Relaxed structures: Pnma ThS2(001) on I-42m Ag2ZnSnS4(110)

3 cells of ThS2(001) on 2 of Ag2ZnSnS4(110), with [100] along [1-11]; the film is strained by +4.5% and −4.1% in the plane and +0.2% along its normal. The learned potential PET-MAD placed the film on the substrate, for up to three pairs of terminations. DFT then relaxed up to 6 Å on each side of the interface, with the rest of the substrate held and the rest of the film rigid, and the same atoms of each slab alone.

The interface (24 Ag, 120 S, 12 Sn, 36 Th and 12 Zn atoms), relaxed in r2SCAN+rVV10:
204
Lattice="7.1953 0 0 1.0629 13.0185 0 0 0 64" pbc="T T F"
S 5.09 5.607 7.595
S 2.023 12.116 7.595
Ag 7.241 5.733 8.454
Ag 4.175 12.242 8.454
S 7.068 2.399 9.445
S 4.002 8.908 9.445
Sn 4.251 6.487 9.585
Sn 1.185 12.996 9.585
S 1.974 5.526 9.776
S 6.103 12.035 9.776
Zn 1.781 3.29 10.214
Zn 5.91 9.799 10.214
Ag 5.858 3.268 11.472
Ag 2.792 9.777 11.472
Ag 7.658 6.434 11.642
Ag 4.592 12.943 11.642
S 3.323 2.481 11.664
S 5.248 5.736 11.7
S 7.452 8.99 11.664
S 2.182 12.245 11.7
Zn 0 0 13.591
S 7.02 2.336 13.591
Sn 2.065 3.255 13.591
S 1.942 5.672 13.591
Zn 4.129 6.509 13.591
S 3.954 8.845 13.591
Sn 6.194 9.764 13.591
S 6.071 12.181 13.591
Ag 3.598 0 15.518
Ag 5.662 3.255 15.518
S 5.31 5.76 15.47
Ag 0.531 6.509 15.518
Ag 2.596 9.764 15.518
S 2.244 12.269 15.47
S 3.246 2.505 15.566
S 7.375 9.015 15.566
Sn 0 0 17.445
S 7.072 2.417 17.445
Zn 2.065 3.255 17.445
S 1.89 5.59 17.445
Sn 4.129 6.509 17.445
S 4.006 8.927 17.445
Zn 6.194 9.764 17.445
S 6.019 12.1 17.445
S 3.246 2.505 19.324
S 7.375 9.015 19.324
Ag 3.598 0 19.372
Ag 5.662 3.255 19.372
S 5.31 5.76 19.421
Ag 0.531 6.509 19.372
Ag 2.596 9.764 19.372
S 2.244 12.269 19.421
Zn 0 0 21.299
S 7.02 2.336 21.299
Sn 2.065 3.255 21.299
S 1.942 5.672 21.299
Zn 4.129 6.509 21.299
S 3.954 8.845 21.299
Sn 6.194 9.764 21.299
S 6.071 12.181 21.299
Ag 3.598 0 23.226
Ag 5.662 3.255 23.226
S 5.31 5.76 23.178
Ag 0.531 6.509 23.226
Ag 2.596 9.764 23.226
S 2.244 12.269 23.178
S 3.246 2.505 23.275
S 7.375 9.015 23.275
Sn 0 0 25.154
S 7.072 2.417 25.154
Zn 2.064 3.255 25.154
S 1.89 5.59 25.154
Sn 4.129 6.509 25.154
S 4.006 8.927 25.154
Zn 6.194 9.764 25.154
S 6.019 12.1 25.154
S 3.287 2.351 26.828
S 7.581 8.899 26.815
S 5.435 5.687 27.061
Ag 5.902 3.076 27.156
Ag 2.737 9.92 27.184
Ag 4.583 12.825 27.216
S 2.044 12.394 27.255
Ag 0.751 6.266 27.388
Zn 6.721 0.782 28.592
S 4.296 8.733 28.843
Sn 6.478 9.747 28.759
Sn 2.894 3.204 29.059
Zn 4.463 6.343 29.14
S 6.142 12.164 29.207
S 2.261 5.51 29.295
S 5.303 2.727 29.51
S 1.097 1.743 30.023
Ag 2.967 0.005 30.459
S 0.901 9.359 30.472
Ag 3.28 10.225 30.571
S 5.716 5.71 31.035
S 4.69 1.07 32.086
S 5.352 9.746 32.145
Th 6.643 3.23 32.184
Th 7.22 11.809 32.408
S 2.343 3.378 32.511
Th 7.085 7.609 32.525
S 2.862 11.879 32.479
S 2.716 7.485 32.622
S 0.12 1.092 33.869
S 7.51 5.283 33.914
S 0.846 9.759 34.049
Th 2.88 1.182 34.237
Th 3.591 9.712 34.278
Th 3.054 5.412 34.356
S 5.016 3.291 34.669
S 5.36 7.485 34.812
S 5.723 11.916 34.802
S 1.434 3.237 36.178
S 1.723 7.485 36.197
S 2.112 11.917 36.203
Th 6.447 1.076 36.59
Th 6.75 5.41 36.623
Th 7.146 9.76 36.67
S 3.609 1.046 37.003
S 3.963 5.386 37.003
S 4.318 9.725 37.003
S 5.825 3.259 38.237
S 6.179 7.599 38.237
S 6.533 11.938 38.237
Th 3.018 3.22 38.621
Th 3.373 7.559 38.621
Th 3.727 11.899 38.621
S 0.837 1.083 39.052
S 1.191 5.422 39.052
S 1.546 9.762 39.052
S 4.435 1.078 40.508
S 4.789 5.418 40.508
S 5.143 9.757 40.508
Th 6.617 3.215 40.936
Th 6.972 7.554 40.936
Th 7.326 11.894 40.936
S 2.227 3.262 41.321
S 2.581 7.602 41.321
S 2.936 11.941 41.321
S 7.208 1.044 42.558
S 7.562 5.384 42.558
S 7.916 9.723 42.558
Th 2.818 1.093 42.944
Th 3.172 5.433 42.944
Th 3.526 9.772 42.944
S 4.999 3.223 43.371
S 5.353 7.562 43.371
S 5.707 11.902 43.371
S 1.4 3.22 44.826
S 1.755 7.559 44.826
S 2.109 11.899 44.826
Th 6.413 1.09 45.253
Th 6.768 5.43 45.253
Th 7.122 9.769 45.253
S 3.609 1.046 45.64
S 3.963 5.386 45.64
S 4.318 9.725 45.64
S 5.825 3.259 46.875
S 6.179 7.599 46.875
S 6.533 11.938 46.875
Th 3.018 3.22 47.258
Th 3.373 7.559 47.258
Th 3.727 11.899 47.258
S 0.837 1.083 47.689
S 1.191 5.422 47.689
S 1.546 9.762 47.689
S 4.435 1.078 49.146
S 4.789 5.418 49.146
S 5.143 9.757 49.146
Th 6.617 3.215 49.574
Th 6.972 7.554 49.574
Th 7.326 11.894 49.574
S 2.227 3.262 49.959
S 2.581 7.602 49.959
S 2.936 11.941 49.959
S 7.208 1.044 51.195
S 7.562 5.384 51.195
S 7.916 9.723 51.195
Th 2.859 1.073 51.494
Th 3.214 5.412 51.494
Th 3.568 9.752 51.494
S 4.99 3.18 51.964
S 5.344 7.519 51.964
S 5.699 11.859 51.964
S 1.338 3.24 53.39
S 1.692 7.579 53.39
S 2.047 11.919 53.39
Th 6.46 1.151 54.043
Th 6.814 5.491 54.043
Th 7.168 9.831 54.043
S 3.709 1.038 54.12
S 4.063 5.377 54.12
S 4.418 9.717 54.12
Th 2.977 3.242 55.58
Th 3.331 7.582 55.58
Th 3.685 11.921 55.58
S 5.816 3.259 55.73
S 6.171 7.599 55.73
S 6.525 11.938 55.73
S 1.308 1.135 56.431
S 1.662 5.474 56.431
S 2.016 9.814 56.431

The strained slab of Pnma ThS2(001) alone (72 S and 36 Th atoms), relaxed in r2SCAN+rVV10:
108
Lattice="7.1953 0 0 1.0629 13.0185 0 0 0 38.4" pbc="T T F"
S 4.864 1.151 6.923
S 5.219 5.49 6.922
S 5.575 9.83 6.918
S 2.195 3.279 7.597
S 2.549 7.618 7.596
S 2.904 11.956 7.597
Th 6.568 3.247 7.701
Th 6.922 7.587 7.7
Th 7.276 11.926 7.7
S 0.108 1.048 9.161
S 0.462 5.388 9.161
S 0.815 9.727 9.16
Th 2.873 1.172 9.263
Th 3.226 5.512 9.264
Th 3.579 9.851 9.266
S 4.947 3.248 9.905
S 5.3 7.587 9.904
S 5.655 11.927 9.904
S 1.386 3.172 11.337
S 1.741 7.512 11.336
S 2.094 11.849 11.337
Th 6.457 1.064 11.805
Th 6.811 5.403 11.805
Th 7.165 9.743 11.805
S 3.611 1.043 12.114
S 3.965 5.383 12.114
S 4.319 9.722 12.114
S 5.826 3.256 13.348
S 6.181 7.595 13.348
S 6.535 11.935 13.348
Th 3.02 3.216 13.732
Th 3.374 7.556 13.732
Th 3.728 11.895 13.732
S 0.839 1.079 14.163
S 1.193 5.419 14.163
S 1.547 9.758 14.163
S 4.436 1.075 15.619
S 4.79 5.415 15.619
S 5.145 9.754 15.619
Th 6.619 3.211 16.047
Th 6.973 7.551 16.047
Th 7.327 11.89 16.047
S 2.229 3.259 16.432
S 2.583 7.599 16.432
S 2.937 11.938 16.432
S 7.209 1.041 17.669
S 7.563 5.38 17.669
S 7.918 9.72 17.669
Th 2.819 1.09 18.055
Th 3.174 5.429 18.055
Th 3.528 9.769 18.055
S 5 3.22 18.482
S 5.355 7.559 18.482
S 5.709 11.899 18.482
S 1.402 3.216 19.937
S 1.756 7.556 19.937
S 2.111 11.895 19.937
Th 6.415 1.087 20.365
Th 6.769 5.426 20.365
Th 7.123 9.766 20.365
S 3.611 1.043 20.751
S 3.965 5.383 20.751
S 4.319 9.722 20.751
S 5.826 3.256 21.986
S 6.181 7.595 21.986
S 6.535 11.935 21.986
Th 3.02 3.216 22.37
Th 3.374 7.556 22.37
Th 3.728 11.895 22.37
S 0.839 1.079 22.801
S 1.193 5.419 22.801
S 1.547 9.758 22.801
S 4.436 1.075 24.257
S 4.79 5.415 24.257
S 5.145 9.754 24.257
Th 6.619 3.211 24.685
Th 6.973 7.551 24.685
Th 7.327 11.89 24.685
S 2.229 3.259 25.07
S 2.583 7.599 25.07
S 2.937 11.938 25.07
S 7.209 1.041 26.306
S 7.563 5.38 26.306
S 7.918 9.72 26.306
Th 2.861 1.069 26.605
Th 3.215 5.409 26.605
Th 3.569 9.748 26.605
S 4.992 3.176 27.075
S 5.346 7.516 27.075
S 5.7 11.855 27.075
S 1.34 3.237 28.501
S 1.694 7.576 28.501
S 2.048 11.916 28.501
S 3.71 1.034 29.231
Th 6.461 1.148 29.154
S 4.065 5.374 29.231
Th 6.816 5.488 29.154
S 4.419 9.713 29.231
Th 7.17 9.827 29.154
Th 2.978 3.239 30.691
Th 3.332 7.579 30.691
Th 3.687 11.918 30.691
S 5.818 3.256 30.841
S 6.172 7.595 30.841
S 6.527 11.935 30.841
S 1.309 1.131 31.542
S 1.663 5.471 31.542
S 2.018 9.81 31.542
